Relaxed structures: P4/nmm BiOCl(001) on C2/m As2Te3(100)

5 cells of BiOCl(001) on 2 of As2Te3(100), with [100] along [010]; the film is strained by +3.3% and +3.0% in the plane and −4.2% along its normal. The learned potential PET-MAD placed the film on the substrate, for up to three pairs of terminations. DFT then relaxed up to 6 Å on each side of the interface, with the rest of the substrate held and the rest of the film rigid, and the same atoms of each slab alone.

The interface (32 As, 30 Bi, 30 Cl, 30 O and 48 Te atoms), relaxed in r2SCAN+rVV10:
170
Lattice="4.0217 0 0 0 20.045 0 0 0 64" pbc="T T F"
Te 2.009 5.13 7.061
Te 2.009 15.152 7.061
As 4.021 6.503 8.261
As 4.021 16.526 8.261
Te 4.013 1.828 8.475
Te 4.013 11.85 8.475
As 2.002 3.485 9.601
As 2.002 13.507 9.601
Te 2.004 8.779 9.908
Te 2.004 18.802 9.908
Te 4.019 5.363 10.625
Te 4.019 15.385 10.625
As 4.012 0.605 10.936
As 4.012 10.628 10.936
Te 2.004 2.265 12.056
Te 2.004 12.288 12.056
As 2.011 7.554 12.231
As 2.011 17.576 12.231
Te 0 8.959 13.438
Te 0 18.982 13.438
Te 0 4.615 14.43
Te 0 14.637 14.43
As 2.011 6.02 15.637
As 2.011 16.042 15.637
Te 2.011 1.298 15.813
Te 2.011 11.32 15.813
As 0 2.949 16.922
As 0 12.971 16.922
Te 0 8.182 17.192
Te 0 18.204 17.192
Te 2.011 4.8 17.979
Te 2.011 14.823 17.979
As 2.011 0.011 18.249
As 2.011 10.034 18.249
Te 0 1.662 19.358
Te 0 11.685 19.358
As 0 6.962 19.534
As 0 16.985 19.534
Te 2.011 8.367 20.741
Te 2.011 18.39 20.741
Te 2.011 4.023 21.733
Te 2.011 14.046 21.733
As 0 5.428 22.94
As 0 15.45 22.94
Te 0 0.706 23.115
Te 0 10.728 23.115
As 2.011 2.357 24.224
As 2.011 12.379 24.224
Te 2.011 7.59 24.494
Te 2.011 17.612 24.494
Te 0 4.208 25.282
Te 0 14.231 25.282
As 0 9.442 25.552
As 0 19.464 25.552
Te 2.011 1.07 26.661
Te 2.011 11.093 26.661
As 2.011 6.37 26.837
As 2.011 16.393 26.837
Te 0 7.775 28.044
Te 0 17.798 28.044
Te 0 3.431 29.035
Te 0 13.454 29.035
As 2.011 14.857 30.24
As 2.011 4.799 30.282
Te 2.011 10.175 30.335
Te 2.011 0.088 30.487
As 0 11.804 31.473
As 0 1.758 31.61
Te 0 16.999 31.819
Te 4.021 7.06 31.878
Te 2.011 13.585 32.548
Te 2.011 3.597 32.625
As 2.01 8.975 32.803
As 2.01 18.856 32.875
Te 0 0.466 34.011
Te 4.021 10.588 33.954
As 4.021 15.709 34.118
As 4.02 6.059 34.285
Te 2.009 7.559 35.334
Te 2.01 17.035 35.36
Cl 4.017 2.05 37.825
Cl 4.016 10.028 37.803
Cl 4.016 14.061 37.769
Cl 4.016 5.926 37.899
Cl 4.016 18.209 37.893
Bi 1.995 12.052 39.132
Bi 1.996 16.061 39.109
Bi 1.996 0.056 39.171
Bi 1.996 4.017 39.18
Bi 1.998 8.033 39.153
O 4.012 8.047 40.338
O 1.999 10.054 40.334
O 4.011 12.058 40.323
O 2 14.058 40.317
O 4.011 16.059 40.306
O 2 18.071 40.339
O 4.012 0.045 40.375
O 2 2.033 40.388
O 4.012 4.026 40.385
O 2 6.038 40.365
Bi 4.008 10.049 41.541
Bi 4.008 14.069 41.527
Bi 4.008 18.072 41.533
Bi 4.009 2.03 41.591
Bi 4.008 6.03 41.561
Cl 2.002 0.03 42.834
Cl 2.002 4.039 42.834
Cl 2.002 8.048 42.834
Cl 2.002 12.057 42.834
Cl 2.002 16.066 42.834
Cl 4.011 2.037 44.895
Cl 4.011 6.046 44.895
Cl 4.011 10.055 44.895
Cl 4.011 14.064 44.895
Cl 4.011 18.073 44.895
Bi 2.001 0.032 46.179
Bi 2.001 4.041 46.179
Bi 2.001 8.05 46.179
Bi 2.001 12.059 46.179
Bi 2.001 16.067 46.179
O 4.012 0.03 47.387
O 2.002 2.037 47.389
O 4.012 4.039 47.387
O 2.002 6.045 47.389
O 4.012 8.048 47.387
O 2.002 10.054 47.389
O 4.012 12.057 47.387
O 2.002 14.063 47.389
O 4.012 16.066 47.387
O 2.002 18.073 47.389
Bi 4.012 2.034 48.595
Bi 4.012 6.043 48.595
Bi 4.012 10.052 48.595
Bi 4.012 14.061 48.595
Bi 4.012 18.07 48.595
Cl 2.002 0.03 49.877
Cl 2.002 4.039 49.877
Cl 2.002 8.048 49.877
Cl 2.002 12.057 49.877
Cl 2.002 16.066 49.877
Cl 4.011 2.037 51.937
Cl 4.011 6.046 51.937
Cl 4.011 10.055 51.937
Cl 4.011 14.064 51.937
Cl 4.011 18.073 51.937
Bi 1.989 0.033 53.234
Bi 1.989 4.042 53.234
Bi 1.989 8.051 53.234
Bi 1.989 12.06 53.234
Bi 1.989 16.069 53.234
O 4.005 0.035 54.429
O 1.995 2.037 54.433
O 4.005 4.044 54.429
O 1.995 6.046 54.433
O 4.005 8.053 54.429
O 1.995 10.055 54.433
O 4.005 12.062 54.429
O 1.995 14.064 54.433
O 4.005 16.071 54.429
O 1.995 18.073 54.433
Bi 3.995 2.025 55.634
Bi 3.995 6.034 55.634
Bi 3.995 10.043 55.634
Bi 3.995 14.052 55.634
Bi 3.995 18.061 55.634
Cl 2.002 0.049 56.958
Cl 2.002 4.058 56.958
Cl 2.002 8.067 56.958
Cl 2.002 12.076 56.958
Cl 2.002 16.085 56.958

The strained slab of P4/nmm BiOCl(001) alone (30 Bi, 30 Cl and 30 O atoms), relaxed in r2SCAN+rVV10:
90
Lattice="4.0217 0 0 0 20.045 0 0 0 33.6" pbc="T T F"
Cl 0.008 2.047 7.231
Cl 0.007 6.053 7.231
Cl 0.007 10.064 7.228
Cl 0.007 14.074 7.227
Cl 0.008 18.082 7.228
Bi 1.974 0.013 8.554
Bi 1.973 4.021 8.555
Bi 1.971 8.029 8.553
Bi 1.97 12.039 8.552
Bi 1.971 16.049 8.554
O 4.01 0.026 9.756
O 1.995 2.033 9.759
O 4.01 4.034 9.758
O 1.996 6.041 9.758
O 4.006 8.042 9.757
O 1.993 10.05 9.757
O 4.006 12.053 9.754
O 1.994 14.059 9.759
O 4.008 16.061 9.755
O 1.995 18.069 9.758
Bi 3.997 2.03 10.956
Bi 3.997 6.038 10.955
Bi 3.995 10.047 10.955
Bi 3.995 14.056 10.956
Bi 3.997 18.066 10.955
Cl 2.004 0.026 12.249
Cl 2.004 4.035 12.249
Cl 2.004 8.044 12.249
Cl 2.004 12.053 12.249
Cl 2.004 16.062 12.249
Cl 4.014 2.033 14.31
Cl 4.014 6.042 14.31
Cl 4.014 10.051 14.31
Cl 4.014 14.06 14.31
Cl 4.014 18.069 14.31
Bi 2.003 0.027 15.595
Bi 2.003 4.036 15.595
Bi 2.003 8.045 15.595
Bi 2.003 12.054 15.595
Bi 2.003 16.063 15.595
O 4.014 0.025 16.802
O 2.004 2.032 16.804
O 4.014 4.034 16.802
O 2.004 6.041 16.804
O 4.014 8.043 16.802
O 2.004 10.05 16.804
O 4.014 12.052 16.802
O 2.004 14.059 16.804
O 4.014 16.061 16.802
O 2.004 18.068 16.804
Bi 4.015 2.029 18.01
Bi 4.015 6.038 18.01
Bi 4.015 10.047 18.01
Bi 4.015 14.056 18.01
Bi 4.015 18.065 18.01
Cl 2.004 0.026 19.292
Cl 2.004 4.035 19.292
Cl 2.004 8.044 19.292
Cl 2.004 12.053 19.292
Cl 2.004 16.062 19.292
Cl 4.014 2.033 21.353
Cl 4.014 6.042 21.353
Cl 4.014 10.051 21.353
Cl 4.014 14.06 21.353
Cl 4.014 18.069 21.353
Bi 1.992 0.028 22.649
Bi 1.992 4.037 22.649
Bi 1.992 8.046 22.649
Bi 1.992 12.055 22.649
Bi 1.992 16.064 22.649
O 4.008 0.031 23.845
O 1.998 2.032 23.848
O 4.008 4.04 23.845
O 1.998 6.041 23.848
O 4.008 8.049 23.845
O 1.998 10.05 23.848
O 4.008 12.058 23.845
O 1.998 14.059 23.848
O 4.008 16.067 23.845
O 1.998 18.068 23.848
Bi 3.998 2.02 25.049
Bi 3.998 6.029 25.049
Bi 3.998 10.038 25.049
Bi 3.998 14.047 25.049
Bi 3.998 18.056 25.049
Cl 2.004 0.044 26.373
Cl 2.004 4.053 26.373
Cl 2.004 8.062 26.373
Cl 2.004 12.071 26.373
Cl 2.004 16.08 26.373
